Relaxed structures from a DFT study of a free-standing (111) film of 5 cation layers cut from monoclinic (P21/c) Hf0.5Zr0.5O2; Hf and Zr in alternate planes, with 3 HCl taken up on each face per 49 Å² cell

They can include metastable forms, forms that only their symmetry keeps from distorting, and reference structures, such as a clean host or a free molecule. Many lattices were held, and may come from another functional. Learned potentials proposed many of the starting structures, and made any amorphous part.

A film (6 Cl, 6 H, 10 Hf, 40 O and 10 Zr atoms), relaxed in r2SCAN+rVV10:
72
Lattice="7.2949 0 0 -3.1298 6.7151 0 0 0 30.6" pbc="T T F"
Cl 4.791 1.009 7.001
Cl -0.139 3.662 7.389
Cl 3.872 4.491 7.362
H 1.622 5.431 7.784
H -1.828 5.858 7.797
H -0.343 1.849 8.109
O -1.209 6.206 8.471
O 1.611 5.457 8.758
O -0.27 1.251 8.899
O 3.43 2.135 9.343
Zr 5.038 0.758 9.442
Zr 1.696 1.188 9.619
Hf 3.209 4.207 9.704
Hf -0.236 4.692 9.676
O 1.271 3.295 10.167
O 5.207 4.185 10.218
O 0.073 6.576 10.565
O 3.053 6.033 10.676
O 5.481 1.684 11.276
O 1.109 1.018 11.562
O 3.242 3.523 11.782
O -0.19 4.404 11.948
Zr 5.231 3.426 12.283
Zr 1.38 3.006 12.413
Hf 6.48 0.246 12.477
Hf -0.493 6.496 12.637
O -2.397 5.568 12.965
O 1.503 6.477 13.114
O -0.496 2.179 13.386
O 2.464 1.56 13.608
O 1.765 3.95 14.181
O 4.661 3.282 14.356
O -0.443 5.724 14.602
O 3.42 6.672 14.777
Zr -2.341 5.24 15.2
Zr 1.55 5.712 15.167
Hf 6.231 2.047 15.419
Hf 2.822 2.531 15.389
O 4.35 1.113 15.812
O 0.936 2.026 15.95
O 3.112 4.463 16.268
O -1.21 3.826 16.374
O -1.986 6.186 16.993
O 0.987 5.56 17.223
O 6.286 1.363 17.462
O 2.859 2.215 17.609
Zr 0.987 1.28 17.963
Zr 4.439 0.795 18.088
Hf -0.879 4.749 18.141
Hf 2.556 4.321 18.334
O 0.678 3.396 18.652
O 4.571 4.131 18.772
O -0.611 6.691 18.991
O 2.509 6.129 19.224
O 4.562 1.633 19.92
O 0.606 1.235 20.121
O 2.561 3.605 20.432
O -0.781 4.519 20.381
Zr 4.616 3.523 20.828
Hf -1.122 6.542 20.935
Zr 0.648 3.151 21.028
Hf 5.948 0.354 21.086
O 4.41 5.668 21.194
O 0.91 6.312 21.521
O 6.133 2.3 21.664
H 0.942 5.886 22.41
Cl 1.959 1.481 22.753
O 4.237 3.722 23.037
Cl 0.309 4.202 23.34
H 3.866 4.582 23.35
Cl 2.984 6.579 23.547
H 4.99 3.484 23.599

A film (6 Cl, 6 H, 10 Hf, 40 O and 10 Zr atoms), relaxed in r2SCAN+rVV10:
72
Lattice="7.2949 0 0 -3.1298 6.7151 0 0 0 30.7" pbc="T T F"
Cl 4.812 0.991 6.977
Cl 3.89 4.479 7.341
Cl -0.124 3.636 7.376
H 1.639 5.418 7.761
H -1.799 5.848 7.769
H -0.325 1.8 8.076
O -1.18 6.194 8.443
O 1.628 5.44 8.735
O -0.249 1.211 8.871
O 3.449 2.122 9.311
Zr 5.053 0.742 9.42
Zr 1.715 1.175 9.596
Hf 3.225 4.19 9.68
Hf -0.219 4.68 9.654
O 1.285 3.277 10.144
O 5.219 4.19 10.199
O 0.088 6.569 10.543
O 3.045 6.006 10.671
O 5.52 1.683 11.238
O 1.121 1.001 11.538
O 3.262 3.474 11.75
O -0.171 4.399 11.919
Zr 5.246 3.418 12.259
Zr 1.389 2.995 12.387
Hf 6.492 0.241 12.455
Hf -0.484 6.484 12.614
O -2.393 5.554 12.94
O 1.505 6.51 13.099
O -0.484 2.183 13.362
O 2.436 1.536 13.61
O 1.816 3.966 14.128
O 4.669 3.271 14.329
O -0.427 5.661 14.562
O 3.435 6.679 14.746
Zr 1.559 5.711 15.144
Zr -2.337 5.238 15.177
Hf 6.23 2.048 15.393
Hf 2.827 2.544 15.358
O 4.339 1.108 15.785
O 0.926 2.1 15.937
O 3.116 4.481 16.245
O -1.28 3.799 16.4
O -1.921 6.226 16.93
O 0.972 5.547 17.185
O 6.298 1.276 17.4
O 2.864 2.24 17.578
Zr 0.983 1.298 17.928
Zr 4.419 0.802 18.037
Hf -0.9 4.769 18.132
Hf 2.547 4.316 18.312
O 0.638 3.403 18.646
O 4.539 4.264 18.791
O 2.522 0.016 18.982
O 2.398 6.11 19.228
O 4.692 1.738 19.806
O 0.561 1.225 20.068
O 2.551 3.509 20.383
O -0.791 4.563 20.407
Zr 4.578 3.557 20.901
Hf -1.184 6.56 20.916
Hf 5.919 0.411 20.989
Zr 0.619 3.159 21.002
O 4.334 5.696 21.188
O 0.845 6.576 21.553
O 6.148 2.305 21.689
H 0.878 6.078 22.405
Cl 1.669 1.353 22.84
Cl 0.525 4.307 23.244
O 2.896 6.658 23.2
Cl 4.045 3.705 23.331
H 3.312 5.786 23.403
H 6.471 0.622 23.723

A film (6 Cl, 6 H, 10 Hf, 40 O and 10 Zr atoms), relaxed in r2SCAN+rVV10:
72
Lattice="7.2949 0 0 -3.1298 6.7151 0 0 0 30.3" pbc="T T F"
Cl 4.839 0.938 7.02
Cl -0.107 3.573 7.437
Cl 3.916 4.44 7.389
H 1.656 5.373 7.806
H -1.767 5.805 7.812
H -0.304 1.698 8.105
O -1.143 6.152 8.483
O 1.648 5.392 8.78
O -0.224 1.127 8.911
O 3.471 2.08 9.342
Zr 5.069 0.697 9.466
Zr 1.738 1.131 9.64
Hf 3.243 4.143 9.724
Hf -0.198 4.638 9.701
O 1.301 3.227 10.189
O 5.232 4.17 10.25
O 0.108 6.535 10.59
O 3.031 5.944 10.74
O 5.57 1.655 11.262
O 1.136 0.953 11.582
O 3.287 3.382 11.784
O -0.145 4.367 11.952
Zr 5.266 3.382 12.301
Zr 1.402 2.955 12.431
Hf 6.51 0.211 12.497
Hf -0.471 6.443 12.66
O -2.383 5.507 12.98
O 1.505 6.534 13.155
O -0.473 2.165 13.406
O 2.394 1.478 13.694
O 1.876 3.965 14.133
O 4.678 3.232 14.369
O -0.4 5.544 14.58
O 3.459 6.661 14.755
Zr -2.332 5.209 15.209
Zr 1.572 5.699 15.182
Hf 6.238 2.012 15.434
Hf 2.833 2.543 15.396
O 4.323 1.087 15.833
O 0.91 2.176 15.999
O 3.117 4.503 16.268
O -1.38 3.722 16.51
O -1.778 6.268 16.882
O 0.977 5.519 17.23
O 6.343 1.034 17.356
O 2.87 2.294 17.611
Zr 0.981 1.295 17.955
Zr 4.402 0.848 18.071
Hf -0.918 4.812 18.15
Hf 2.499 4.36 18.331
O 0.594 3.37 18.67
O 4.449 4.523 18.817
O 2.523 0.099 19.046
O 2.127 6.093 19.448
O 5.033 1.982 19.555
O 0.527 1.214 20.1
O 2.539 3.46 20.35
O -0.795 4.631 20.308
Zr 0.563 3.182 20.916
Zr 4.541 3.614 20.861
Hf 5.963 0.501 20.998
Hf -1.134 6.574 21.023
O 4.347 5.725 21.268
O 3.85 0.805 21.554
O 6.119 2.431 21.695
H 3.771 1.215 22.433
Cl 1.32 1.454 22.9
Cl 0.041 4.932 22.937
O 2.613 6.418 23.026
H 3.232 5.674 23.205
Cl 3.838 3.565 23.28
H 1.727 6.057 23.252
